Relaxed surfaces of NaSr2Y2Os6Si6 (I4/mmm)

Miller indices refer to the conventional cell with roughly a = 4.2 Å, c = 39.4 Å. A slab's termination, or an adsorbate's site, needn't be the most stable one. Unless it was free, the lattice is the bulk crystal's, which may come from another functional.

A (001) slab (1 Na, 6 Os, 6 Si, 2 Sr and 2 Y atoms), relaxed in r2SCAN with the first 9 atoms held:
17
Lattice="4.2085 0 0 0 4.2085 0 0 0 32.506" pbc="T T F"
Os 2.104 0 12.809
Os 0 2.104 12.809
Si 2.104 2.104 13.924
Y 0 0 15.143
Si 2.104 2.104 16.415
Os 2.104 0 17.54
Os 0 2.104 17.54
Si 0 0 18.665
Y 2.104 2.104 19.936
Na 0 0 7.439
Sr 2.104 2.104 10.256
Si 0 0 11.708
Si 0 0 21.171
Os 2.104 0 22.283
Os 0 2.104 22.283
Si 2.104 2.104 23.411
Sr 0 0 24.776

A (118) slab (5 Na, 30 Os, 30 Si, 10 Sr and 10 Y atoms), relaxed in r2SCAN with the first 31 atoms held:
85
Lattice="5.9517 0 0 2.9758 22.9992 0 0 0 27.6545" pbc="T T F"
Si 5.952 2.272 11.641
Si 2.976 19.675 11.733
Si 2.976 14.099 11.839
Na 5.952 9.138 12.316
Si 2.976 4.176 12.793
Si 5.952 21.6 12.898
Si 5.952 16.003 12.991
Os 1.488 2.456 13.491
Os 4.464 2.456 13.491
Sr 5.952 5.396 13.53
Sr 2.976 11.34 13.647
Y 2.976 17.047 13.622
Os 4.464 19.867 13.589
Os 7.44 19.867 13.589
Y 2.976 22.688 13.556
Os 4.464 14.279 13.687
Os 7.44 14.279 13.687
Si 2.976 0.732 14.187
Si 5.952 18.135 14.28
Si 5.952 12.559 14.385
Na 2.976 7.598 14.862
Si 5.952 2.636 15.339
Si 2.976 20.06 15.444
Si 2.976 14.463 15.537
Os 1.488 0.916 16.037
Os 4.464 0.916 16.037
Sr 2.976 3.856 16.076
Os 4.464 18.327 16.135
Os 7.44 18.327 16.135
Y 5.952 21.148 16.102
Y 5.952 15.507 16.168
Si 2.976 6.918 7.687
Si 2.976 1.477 7.98
Si 5.952 18.985 7.993
Sr 5.952 8.273 8.064
Os 1.303 5.428 8.433
Os 4.649 5.428 8.433
Sr 2.976 14.6 8.398
Y 5.952 2.643 8.579
Os 4.306 22.906 8.568
Os 7.597 22.906 8.568
Os 4.385 17.386 8.674
Os 7.518 17.386 8.674
Y 2.976 20.035 8.65
Si 2.976 3.761 9.015
Si 5.952 21.206 9.098
Si 5.952 15.681 9.247
Na 2.976 10.549 9.599
Si 5.952 5.767 10.393
Si 5.952 0.123 10.491
Si 2.976 17.535 10.553
Os 1.512 3.967 10.916
Os 4.44 3.967 10.916
Sr 2.976 6.917 10.921
Y 2.976 1.193 11.041
Os 4.495 21.375 11.02
Os 7.409 21.375 11.02
Sr 5.952 12.879 11.065
Os 4.481 15.796 11.125
Os 7.422 15.796 11.125
Y 5.952 18.541 11.07
Sr 5.952 9.798 16.253
Os 4.486 12.758 16.259
Os 7.417 12.758 16.259
Si 2.976 22.173 16.627
Si 2.976 16.578 16.7
Si 2.976 10.954 16.782
Si 2.976 1.029 17.906
Na 5.952 6.088 17.852
Si 5.952 18.503 18.038
Si 5.952 12.963 18.16
Y 2.976 19.672 18.528
Os 4.399 22.315 18.488
Os 7.504 22.315 18.488
Y 2.976 14.085 18.606
Os 4.319 16.812 18.608
Os 7.585 16.812 18.608
Os 1.674 11.301 18.741
Os 4.278 11.301 18.741
Sr 5.952 2.096 18.765
Sr 2.976 8.457 19.126
Si 5.952 15.239 19.219
Si 5.952 20.708 19.176
Si 5.952 9.809 19.478
Na 2.976 4.442 19.919

A (215) slab (6 Na, 36 Os, 36 Si, 12 Sr and 12 Y atoms), relaxed in r2SCAN with the first 38 atoms held:
102
Lattice="9.4104 0 0 -4.7052 20.2339 0 0 0 26.3539" pbc="T T F"
Si 0.941 10.008 11.15
Si 7.528 5.202 11.332
Si -2.823 17.22 11.361
Si 3.764 12.415 11.542
Os 1.882 16.14 11.619
Si 0.941 7.585 11.73
Os -0.941 11.321 11.804
Sr 0 18.825 11.945
Os 5.646 6.501 11.989
Y -2.823 13.87 12.162
Na 7.528 1.313 12.262
Y 3.764 8.99 12.361
Os 4.705 16.359 12.534
Sr 0.941 4.035 12.579
Os 1.882 11.539 12.719
Si 0 15.275 12.794
Os -0.941 6.72 12.904
Si 6.587 10.445 12.981
Si 3.764 5.639 13.162
Si 2.823 17.658 13.191
Si 0 12.852 13.373
Os -1.882 16.578 13.45
Si 6.587 8.023 13.56
Os 4.705 11.758 13.635
Os 1.882 6.938 13.819
Sr -3.764 19.263 13.775
Y 2.823 14.308 13.993
Na 3.764 1.751 14.092
Y 0 9.427 14.192
Sr 6.587 4.472 14.409
Os 0.941 16.797 14.365
Os -1.882 11.977 14.55
Si 5.646 15.712 14.624
Os 4.705 7.157 14.735
Si 2.823 10.883 14.811
Si 0 6.077 14.993
Si -0.941 18.096 15.022
Si 5.646 13.29 15.203
Sr -1.626 16.762 7.518
Si 4.632 16.175 7.722
Si 1.341 12.112 8.188
Os 0.614 14.458 8.235
Si -1.239 7.417 8.377
Na 5.56 0.055 8.496
Sr 8.292 3.792 8.498
Os 3.999 5.771 8.538
Os 7.072 9.542 8.458
Y 4.562 13.087 8.772
Y 1.881 8.199 8.892
Os 2.765 15.445 8.904
Os -0.155 10.54 9.098
Si -1.751 14.254 9.141
Si 4.671 9.69 9.236
Si 1.891 4.997 9.289
Os 6.449 6.074 9.313
Si 0.912 16.801 9.524
Si -1.927 11.943 9.724
Os 5.735 15.609 9.725
Os 2.77 10.997 9.858
Os -0.022 6.187 10.041
Si 4.639 7.396 10.028
Sr 3.792 18.305 10.03
Na 1.861 0.901 10.137
Sr 4.707 3.63 10.54
Y 0.937 13.441 10.664
Os -0.937 15.912 10.671
Y -1.871 8.614 10.892
Os 5.631 11.101 10.873
Si 3.794 14.851 10.986
Os 2.801 6.285 11.064
Os 3.786 17.013 15.29
Si 2.793 8.447 15.368
Os 0.957 12.197 15.481
Y -0.952 14.684 15.462
Os 7.524 7.386 15.683
Y 5.651 9.857 15.69
Sr 1.881 19.667 15.814
Na 0.021 2.162 16.216
Sr 2.796 4.993 16.323
Si 1.949 15.901 16.326
Os -2.801 17.11 16.313
Os 3.818 12.301 16.496
Os 0.852 7.688 16.629
Si -0.896 11.355 16.63
Si 5.676 6.496 16.829
Os 0.138 17.224 17.041
Si 1.917 13.608 17.118
Si 4.696 18.301 17.065
Si -1.072 9.043 17.213
Os -2.668 12.758 17.255
Os 3.822 7.853 17.45
Y 4.706 15.099 17.462
Y 2.025 10.21 17.581
Os 2.589 17.527 17.816
Na 5.732 3.009 17.858
Os -0.484 13.756 17.896
Sr -1.705 19.505 17.856
Si -1.584 15.881 17.977
Os 5.974 8.84 18.119
Si 5.247 11.186 18.166
Si 1.955 7.123 18.632
Sr -1.197 6.535 18.836

A (103) slab (3 Na, 18 Os, 18 Si, 6 Sr and 6 Y atoms), relaxed in r2SCAN with the first 21 atoms held:
51
Lattice="4.2085 0 0 -2.1042 20.667 0 0 0 28.9868" pbc="T T F"
Os 2.104 3.579 12.047
Y 2.104 11.009 12.22
Y 0 5.802 12.76
Os 0 13.231 12.933
Sr 2.104 0.522 13.276
Si 2.104 14.289 13.272
Os 2.104 8.084 13.492
Si 0 9.155 13.835
Os 0 2.937 14.05
Si 2.104 3.998 14.391
Na 2.104 18.096 14.493
Si 0 11.527 14.596
Os 2.104 12.588 14.937
Si 2.104 6.37 15.152
Os 0 7.441 15.495
Si 0 1.236 15.715
Sr 0 15.003 15.711
Os 2.104 2.294 16.054
Y 2.104 9.723 16.227
Y 0 4.517 16.767
Os 0 11.946 16.94
Si 0 4.402 7.597
Os 2.104 5.106 8.154
Y 0 7.255 8.775
Sr 2.104 2.148 9.061
Os 2.104 9.354 9.596
Si 0 10.402 9.771
Os 0 4.321 10.04
Na 2.104 19.548 10.413
Si 2.104 5.34 10.482
Si 0 12.778 10.552
Os 2.104 13.755 10.999
Si 2.104 7.653 11.19
Sr 0 16.052 11.317
Os 0 8.733 11.517
Si 0 2.533 11.666
Si 2.104 12.992 17.321
Os 2.104 6.792 17.47
Sr 0 20.14 17.669
Si 0 7.872 17.797
Os 0 1.77 17.988
Si 2.104 2.747 18.434
Si 0 10.186 18.505
Na 2.104 16.644 18.574
Os 2.104 11.204 18.947
Si 2.104 5.123 19.215
Os 0 6.171 19.391
Sr 0 13.377 19.926
Y 2.104 8.27 20.211
Os 0 10.419 20.833
Si 2.104 11.123 21.39

A (103) slab (5 Na, 30 Os, 30 Si, 10 Sr and 10 Y atoms), relaxed in r2SCAN with the first 21 atoms held:
85
Lattice="4.2085 0 0 -2.1042 20.667 0 0 0 37.0015" pbc="T T F"
Os 2.104 2.294 16.054
Y 2.104 9.723 16.227
Y 0 4.517 16.767
Os 0 11.946 16.94
Si 2.104 13.003 17.279
Sr 0 19.904 17.283
Os 2.104 6.798 17.499
Si 0 7.87 17.843
Os 0 1.651 18.058
Si 2.104 2.713 18.398
Na 2.104 16.811 18.501
Si 0 10.241 18.603
Os 2.104 11.303 18.944
Si 2.104 5.084 19.159
Os 0 6.156 19.503
Sr 0 13.718 19.718
Si 2.104 20.618 19.722
Os 2.104 1.008 20.061
Y 2.104 8.438 20.235
Y 0 3.231 20.774
Os 0 10.66 20.948
Si 0 4.453 7.621
Os 2.104 5.157 8.188
Y 0 7.283 8.816
Sr 2.104 2.172 9.041
Os 2.104 9.309 9.641
Si 0 10.352 9.784
Os 0 4.336 10.052
Na 2.104 19.532 10.353
Si 2.104 5.339 10.524
Si 0 12.709 10.53
Os 2.104 13.689 10.952
Sr 0 15.956 11.133
Si 2.104 7.645 11.274
Si 0 2.512 11.639
Os 0 8.721 11.582
Os 2.104 3.541 12.039
Y 2.104 10.961 12.211
Y 0 5.793 12.803
Os 0 13.199 12.908
Sr 2.104 0.515 13.231
Si 2.104 14.285 13.209
Os 2.104 8.113 13.571
Si 0 9.18 13.911
Os 0 2.918 14.017
Na 2.104 17.884 14.09
Si 2.104 3.979 14.381
Si 0 11.541 14.609
Os 2.104 12.62 14.919
Si 2.104 6.344 15.164
Os 0 7.421 15.516
Si 0 1.246 15.707
Sr 0 14.991 15.662
Si 2.104 11.708 21.295
Sr 0 18.63 21.339
Os 2.104 5.534 21.485
Si 0 6.61 21.837
Os 0 0.334 22.083
Si 2.104 1.413 22.393
Si 0 8.975 22.62
Na 2.104 15.737 22.912
Os 2.104 10.036 22.985
Si 2.104 3.774 23.09
Os 0 4.841 23.43
Sr 0 12.439 23.771
Si 2.104 19.336 23.793
Os 0 20.422 24.094
Y 2.104 7.162 24.198
Y 0 1.993 24.79
Os 0 9.413 24.963
Os 2.104 4.233 25.42
Si 2.104 10.442 25.363
Si 0 5.309 25.728
Sr 0 17.665 25.868
Os 2.104 19.932 26.049
Si 2.104 0.245 26.472
Si 0 7.615 26.478
Na 2.104 14.089 26.649
Os 2.104 8.618 26.949
Si 2.104 2.603 27.218
Os 0 3.645 27.36
Sr 0 10.782 27.96
Y 2.104 5.671 28.186
Os 0 7.797 28.814
Si 2.104 8.501 29.381

A (101) slab (3 Na, 18 Os, 18 Si, 6 Sr and 6 Y atoms), relaxed in r2SCAN:
51
Lattice="4.2085 0 0 -2.1042 19.7914 0 0 0 27.4067" pbc="T T F"
Sr 2.104 3.115 7.196
Os 0 5.246 7.899
Si 2.104 6.317 7.977
Si 2.104 8.792 8.343
Os 0 9.813 8.656
Na 2.104 18.588 8.682
Y 2.104 12.087 8.944
Si 2.104 15.318 9.194
Os 0 14.3 9.253
Si 0 3.732 9.672
Os 2.104 4.816 9.889
Y 0 7.153 10.239
Os 2.104 9.474 10.653
Si 0 10.591 10.856
Si 0 13.017 11.219
Os 2.104 14.128 11.303
Sr 0 16.595 11.421
Sr 2.104 1.879 11.499
Os 0 4.42 11.933
Si 2.104 5.537 12.138
Si 2.104 7.992 12.516
Os 0 9.118 12.686
Y 2.104 11.565 13.065
Os 0 13.921 13.396
Si 2.104 15.022 13.544
Na 2.104 18.897 13.703
Si 0 2.98 13.863
Os 2.104 4.081 14.011
Y 0 6.437 14.342
Os 2.104 8.884 14.721
Si 0 10.01 14.891
Si 0 12.464 15.268
Os 2.104 13.582 15.473
Sr 0 16.122 15.908
Sr 2.104 1.407 15.986
Os 0 3.873 16.103
Si 2.104 4.985 16.188
Si 2.104 7.411 16.551
Os 0 8.527 16.753
Y 2.104 10.848 17.168
Os 0 13.185 17.518
Si 2.104 14.27 17.735
Si 0 2.683 18.212
Os 2.104 3.702 18.154
Y 0 5.914 18.463
Na 2.104 19.205 18.725
Os 2.104 8.189 18.751
Si 0 9.21 19.064
Si 0 11.685 19.43
Os 2.104 12.755 19.507
Sr 0 14.887 20.211

A (219) slab (6 Na, 36 Os, 36 Si, 12 Sr and 12 Y atoms), relaxed in r2SCAN with the first 36 atoms held:
102
Lattice="9.4104 0 0 -2.8231 21.4244 0 0 0 25.7476" pbc="T T F"
Si 1.882 15.28 11.132
Si -0.941 12.841 11.158
Os 2.823 19.336 11.436
Y 4.705 16.819 11.494
Os 6.587 14.246 11.577
Os 0.941 9.157 11.719
Sr 2.823 6.456 11.857
Si -1.882 18.311 11.877
Si 0.941 20.728 11.861
Na 0 3.72 12.009
Si -0.941 10.553 12.142
Sr 6.587 0.984 12.162
Si 5.646 8.137 12.158
Os 5.646 19.708 12.3
Os 0 14.618 12.442
Y 1.882 12.045 12.525
Os 3.764 9.529 12.583
Si 4.705 13.585 12.886
Si -1.882 16.024 12.861
Y 0.941 17.564 13.223
Os -0.941 20.08 13.165
Os 2.823 14.99 13.306
Os 6.587 9.901 13.447
Si 0 0.047 13.59
Sr -0.941 7.2 13.585
Si 3.764 19.056 13.605
Na 5.646 4.464 13.738
Sr 2.823 1.728 13.891
Si 1.882 8.881 13.886
Si 4.705 11.297 13.871
Os 1.882 20.452 14.029
Os 5.646 15.362 14.17
Os 0 10.273 14.312
Y 7.528 12.789 14.253
Si 0.941 14.329 14.615
Si 3.764 16.768 14.59
Si 6.648 11.434 7.854
Sr 0.989 5.21 8.093
Os 1.258 17.877 8.117
Os 4.785 12.755 8.302
Y 2.795 15.241 8.279
Si -0.867 18.908 8.365
Os -0.587 7.911 8.496
Si 5.549 16.843 8.525
Na 7.584 2.07 8.578
Sr 1.874 20.741 8.56
Si 3.675 6.763 8.725
Si 6.679 9.132 8.715
Os 3.682 18.138 8.933
Os -1.732 13.182 9.045
Os 1.794 8.034 9.212
Y -0.016 10.637 9.184
Si 2.777 12.197 9.418
Si 5.731 14.568 9.364
Sr 6.607 5.919 9.62
Os 6.607 18.571 9.644
Y -0.905 16.117 9.747
Os 0.834 13.554 9.781
Os 4.71 8.451 9.948
Na 3.871 3.107 9.996
Si 4.709 19.994 10.09
Si 1.87 17.525 10.318
Sr 0.966 0.191 10.389
Si 2.821 9.865 10.38
Si 0 7.232 10.639
Os -0.006 18.946 10.574
Os 3.796 13.93 10.724
Y 5.653 11.357 10.78
Os 7.545 8.754 10.884
Os 4.688 20.855 14.864
Os -0.973 15.679 15.024
Y 6.581 18.252 14.968
Si 5.646 0.952 15.108
Os 2.829 10.663 15.174
Sr 4.68 7.994 15.358
Si 0.953 12.084 15.43
Si 0.002 19.744 15.368
Si 7.525 9.615 15.658
Na 1.775 5.077 15.751
Os -1.887 21.158 15.799
Y 3.729 13.491 16.001
Os 1.989 16.055 15.966
Sr 8.449 2.266 16.128
Os 5.627 11.038 16.103
Si 0.046 17.411 16.33
Si 6.503 15.04 16.384
Os 3.852 0.15 16.535
Y 2.839 18.971 16.563
Os 4.555 16.426 16.703
Os -0.859 11.471 16.814
Si 1.971 1.422 17.022
Si 5.554 20.477 17.033
Na 7.472 6.114 17.17
Sr 0.949 8.867 17.188
Si 6.685 12.766 17.222
Os 6.234 0.273 17.252
Si 3.69 10.701 17.382
Os -1.962 16.853 17.446
Y 0.028 14.367 17.469
Os 1.566 11.731 17.631
Sr 4.657 2.974 17.654
Si 5.586 18.174 17.894

A (213) slab (6 Na, 36 Os, 36 Si, 12 Sr and 12 Y atoms), relaxed in r2SCAN with the first 38 atoms held:
102
Lattice="9.4104 0 0 -0.941 19.8807 0 0 0 26.3272" pbc="T T F"
Os 5.646 15.358 11.095
Y 7.528 8.17 11.175
Y 0.941 13.047 11.426
Os 2.823 5.859 11.507
Si 7.528 4.76 11.664
Sr 3.764 18.002 11.666
Os 5.646 10.675 11.766
Si 0.941 9.562 11.926
Os 8.469 15.492 12.026
Na 7.528 0.802 12.232
Si 3.764 14.388 12.184
Si 0.941 7.096 12.28
Os 5.646 5.993 12.438
Si 3.764 11.923 12.538
Os 8.469 10.809 12.698
Sr 0.941 3.483 12.798
Si 6.587 16.725 12.8
Y 3.764 8.437 13.038
Os 1.882 15.625 12.958
Y 6.587 13.315 13.289
Os 8.469 6.126 13.37
Si 3.764 5.027 13.527
Sr 0 18.269 13.529
Os 1.882 10.943 13.629
Si 6.587 9.829 13.789
Os 4.705 15.759 13.889
Si 0 14.655 14.047
Na 3.764 1.069 14.095
Si 6.587 7.364 14.143
Os 1.882 6.26 14.301
Si 0 12.19 14.401
Os 4.705 11.076 14.561
Sr 6.587 3.75 14.661
Si 2.823 16.992 14.663
Os 7.528 15.893 14.821
Y 0 8.704 14.901
Os 4.705 6.394 15.233
Y 2.823 13.582 15.152
Na 3.213 4.744 5.903
Sr 1.804 16.911 7.803
Si 5.545 4.432 7.896
Y 8.303 12.427 8.035
Os 1.254 5.562 8.075
Os 4.019 10.318 8.253
Sr 8.524 3.387 8.393
Si 8.244 9.07 8.36
Os 6.918 15.027 8.438
Si 8.524 6.646 8.543
Si 1.72 13.799 8.613
Os 3.653 5.453 8.757
Si 1.939 11.383 8.763
Os 6.451 10.378 9.007
Si 4.78 15.944 8.955
Y 1.898 7.981 9.34
Os -0.111 15.072 9.258
Os 6.609 5.641 9.593
Y 4.706 12.785 9.585
Sr 7.469 17.719 9.697
Si 1.875 4.321 9.934
Os 0.037 10.428 9.858
Os 2.861 15.215 10.094
Na 1.749 0.749 10.164
Si 4.679 9.231 10.168
Si 4.709 6.825 10.397
Si 7.5 14.057 10.461
Os -0.005 5.732 10.57
Si 7.532 11.647 10.711
Sr 4.763 3.214 10.841
Os 2.812 10.553 10.828
Si 0.945 16.483 10.916
Si -0.004 5.269 15.411
Os 7.54 11.198 15.499
Sr 5.588 18.538 15.486
Si 2.82 10.105 15.616
Os 0.946 16.019 15.757
Si 2.852 7.695 15.866
Si 5.643 14.926 15.93
Na 0.133 1.122 16.163
Os 7.49 6.536 16.233
Si 5.673 12.52 16.159
Si 8.477 17.431 16.393
Os 0.904 11.324 16.469
Sr 2.882 4.032 16.63
Y 5.646 8.967 16.742
Os 3.742 16.111 16.735
Y 8.454 13.771 16.987
Os 1.052 6.679 17.069
Os 3.901 11.374 17.321
Si 5.572 5.807 17.372
Si 8.413 10.369 17.565
Os 6.698 16.299 17.57
Si 8.632 7.953 17.715
Si 1.827 15.105 17.784
Os 3.434 6.724 17.89
Sr 1.828 18.365 17.934
Si 2.107 12.682 17.967
Os 6.332 11.434 18.074
Y 2.048 9.324 18.292
Os -0.313 16.189 18.252
Si 4.807 17.319 18.432
Sr 8.548 4.841 18.524
Na 7.139 17.007 20.425

A (215) slab (6 Na, 36 Os, 36 Si, 12 Sr and 12 Y atoms), relaxed in r2SCAN with the first 38 atoms held:
102
Lattice="9.4104 0 0 -4.7052 20.2339 0 0 0 26.2098" pbc="T T F"
Sr 0 18.825 11.144
Os 5.646 6.501 11.188
Y -2.823 13.87 11.361
Na 7.528 1.313 11.461
Y 3.764 8.99 11.56
Os 4.705 16.359 11.733
Sr 0.941 4.035 11.777
Os 1.882 11.539 11.918
Si 0 15.275 11.993
Os -0.941 6.72 12.103
Si 6.587 10.445 12.18
Si 3.764 5.639 12.361
Si 2.823 17.658 12.39
Si 0 12.852 12.572
Os -1.882 16.578 12.649
Si 6.587 8.023 12.759
Os 4.705 11.758 12.833
Os 1.882 6.938 13.018
Sr -3.764 19.263 12.974
Y 2.823 14.308 13.191
Na 3.764 1.751 13.291
Y 0 9.427 13.391
Sr 6.587 4.472 13.608
Os 0.941 16.797 13.564
Os -1.882 11.977 13.749
Si 5.646 15.712 13.823
Os 4.705 7.157 13.934
Si 2.823 10.883 14.01
Si 0 6.077 14.192
Si -0.941 18.096 14.221
Si 5.646 13.29 14.402
Os 3.764 17.016 14.479
Si 2.823 8.46 14.59
Os 0.941 12.196 14.664
Os 7.528 7.376 14.849
Sr 1.882 19.701 14.805
Y -0.941 14.745 15.022
Na 0 2.188 15.122
Na -1.865 17.164 7.33
Sr 8.507 3.411 7.902
Y 4.56 12.948 8.04
Y 1.744 8.124 8.224
Os 3.14 15.547 8.207
Os 0.298 10.771 8.435
Si -2.042 14.345 8.484
Si 0.999 16.485 8.626
Si 1.759 4.891 8.706
Os 6.893 6.019 8.678
Si 4.545 9.607 8.668
Si -1.801 11.926 8.834
Os 5.543 15.656 9.037
Si 4.791 7.191 9.058
Os 2.696 10.925 9.174
Sr 3.713 18.333 9.176
Os -0.117 6.134 9.322
Sr 4.704 3.852 9.51
Na 1.822 0.917 9.557
Y 0.934 13.465 9.569
Y -1.879 8.669 9.765
Os -0.926 15.902 9.833
Os 5.683 11.114 10.036
Os 2.86 6.316 10.204
Si 3.736 14.782 10.312
Si 0.905 9.961 10.494
Si -2.82 17.244 10.524
Si 7.515 5.077 10.674
Si 3.763 12.402 10.774
Os 1.865 16.131 10.809
Si 0.938 7.569 10.964
Os -0.961 11.331 10.997
Y 5.655 9.876 15.119
Os -2.836 17.247 15.386
Sr 2.824 4.961 15.531
Os 3.756 12.414 15.569
Si 1.878 16.164 15.67
Os 0.931 7.617 15.764
Si -0.956 11.341 15.855
Si 4.71 18.725 15.874
Si 5.643 6.486 16.065
Si 1.892 13.81 16.123
Si -0.935 9.001 16.275
Os -0.004 17.451 16.359
Os -2.845 12.664 16.532
Os 3.763 7.851 16.732
Y 4.727 15.063 16.838
Na 5.69 2.591 17.05
Y 1.877 10.307 17.057
Sr -1.875 19.864 17.075
Os 2.927 17.721 17.152
Os 0.125 12.84 17.311
Sr -0.941 5.428 17.468
Os 6.717 8.047 17.479
Si -1.939 16.566 17.483
Si 4.668 11.763 17.668
Si 1.85 7.221 17.918
Si -1.691 14.163 17.897
Os -4.087 17.706 17.864
Si 1.044 18.892 17.863
Si 4.93 9.383 18.05
Os 2.603 12.888 18.109
Os -0.252 8.171 18.318
Sr 8.43 0.067 18.704

A (116) slab (4 Na, 24 Os, 24 Si, 8 Sr and 8 Y atoms), relaxed in r2SCAN with the first 30 atoms held:
68
Lattice="5.9517 0 0 0 21.6096 0 0 0 26.8338" pbc="T T F"
Si 2.976 3.838 11.172
Os 1.488 7.736 11.306
Os 4.464 7.736 11.306
Y 0 4.996 11.697
Si 2.976 19.901 11.923
Os 1.488 2.199 12.062
Os 4.464 2.199 12.062
Na 2.976 13.004 12.062
Si 2.976 6.106 12.201
Y 0 21.011 12.427
Os 1.488 18.271 12.818
Os 4.464 18.271 12.818
Si 2.976 0.56 12.952
Si 0 8.133 13.12
Sr 0 15.347 13.125
Sr 2.976 9.431 13.709
Si 2.976 16.645 13.714
Si 0 2.609 13.882
Os 1.488 6.507 14.016
Os 4.464 6.507 14.016
Y 2.976 3.767 14.407
Si 0 18.672 14.633
Os 1.488 0.97 14.772
Os 4.464 0.97 14.772
Na 0 11.774 14.772
Si 0 4.877 14.911
Y 2.976 19.782 15.137
Os 1.488 17.042 15.528
Os 4.464 17.042 15.528
Si 0 20.94 15.662
Si 0 10.225 7.711
Sr 2.976 11.617 7.952
Si 0 4.936 8.599
Os 1.671 8.85 8.651
Os 4.281 8.85 8.651
Y 2.976 6.084 9.089
Na 0 14.172 9.225
Si 0 21.091 9.288
Os 1.57 3.393 9.395
Os 4.381 3.393 9.395
Si 0 7.287 9.464
Y 2.976 0.575 9.812
Si 0 1.779 10.202
Sr 2.976 16.743 10.222
Os 1.524 19.553 10.153
Os 4.428 19.553 10.153
Si 2.976 9.462 10.549
Sr 0 10.65 10.926
Si 0 17.928 10.974
Si 2.976 6.85 15.859
Sr 2.976 14.128 15.908
Si 0 15.316 16.284
Si 2.976 1.389 16.632
Sr 0 8.035 16.612
Os 1.452 5.225 16.68
Os 4.5 5.225 16.68
Y 0 2.594 17.022
Si 2.976 17.491 17.37
Os 1.405 21.385 17.439
Os 4.546 21.385 17.439
Si 2.976 3.687 17.546
Na 2.976 10.606 17.608
Y 0 18.694 17.745
Os 1.305 15.928 18.182
Os 4.647 15.928 18.182
Si 2.976 19.842 18.235
Sr 0 13.161 18.881
Si 2.976 14.553 19.123
